Relaxed surfaces of MnTiO3 (R-3)

Miller indices refer to the conventional cell with roughly a = 5.1 Å, c = 14.3 Å. A slab's termination, or an adsorbate's site, needn't be the most stable one. Unless it was free, the lattice is the bulk crystal's, which may come from another functional.

A (0001) slab with H added as an adsorbate (1 H, 4 Mn, 12 O and 4 Ti atoms, net moment 1 μB), relaxed in r2SCAN+U with the first 6 atoms held:
21
Lattice="5.1433 0 0 -2.5716 4.4542 0 0 0 23.4888" pbc="T T F"
Mn 0 0 6.578
O 3.232 0.039 7.002
O 0.99 1.637 7
O 3.493 2.777 6.999
Ti -0.001 2.969 7.884
Ti 2.571 1.485 8.259
O -0.894 1.655 9.193
O 1.59 2.858 9.181
O -0.699 4.401 9.185
Mn -2.569 4.449 10.159
Mn -0.013 2.969 10.829
O 3.542 0.097 11.787
O 0.947 1.405 11.792
O 3.293 3.053 11.86
Ti 2.632 1.432 12.674
Ti 0.088 0.091 13.112
O 4.166 1.414 14.014
O 1.797 0.297 14.075
O 1.989 2.923 14.265
Mn -0.006 3.033 14.396
H 2.472 2.427 14.935

A (0001) slab with H added as an adsorbate (1 H, 4 Mn, 12 O and 4 Ti atoms, net moment 1 μB), relaxed in r2SCAN+U with the first 6 atoms held:
21
Lattice="5.1433 0 0 -2.5716 4.4542 0 0 0 23.4888" pbc="T T F"
Mn 0 0 6.578
O 3.232 0.039 7.002
O 0.99 1.637 7
O 3.493 2.777 6.999
Ti -0.001 2.969 7.884
Ti 2.571 1.485 8.259
O -0.894 1.648 9.196
O 1.587 2.859 9.184
O -0.706 4.412 9.188
Mn 2.562 4.438 10.206
Mn 0 3.024 10.782
O 3.612 0.022 11.898
O -1.766 3.185 11.86
O 0.801 1.53 11.965
Ti 2.675 1.468 12.788
Ti 0.138 0.15 13.141
Mn 0.018 3.008 13.79
O 1.672 0.247 14.132
O 4.219 1.317 14.115
O 2.009 2.965 14.199
H 2.367 2.723 15.057

A (0001) slab (4 Mn, 12 O and 4 Ti atoms), relaxed in r2SCAN+U with the first 6 atoms held:
20
Lattice="5.1433 0 0 -2.5716 4.4542 0 0 0 23.4888" pbc="T T F"
Mn 0 0 6.578
O 3.232 0.039 7.002
O 0.99 1.637 7
O 3.493 2.777 6.999
Ti -0.001 2.969 7.884
Ti 2.571 1.485 8.259
O -0.893 1.658 9.187
O 1.583 2.85 9.188
O -0.691 4.399 9.185
Mn -2.57 4.453 10.137
Mn 0.001 2.968 10.849
O 3.562 0.119 11.796
O 0.896 1.311 11.797
O 3.264 3.024 11.798
Ti 2.573 1.483 12.727
Ti -2.57 4.453 13.101
O 1.651 0.192 13.987
O 4.155 1.333 13.985
O 1.913 2.931 13.984
Mn 0.002 2.969 14.406
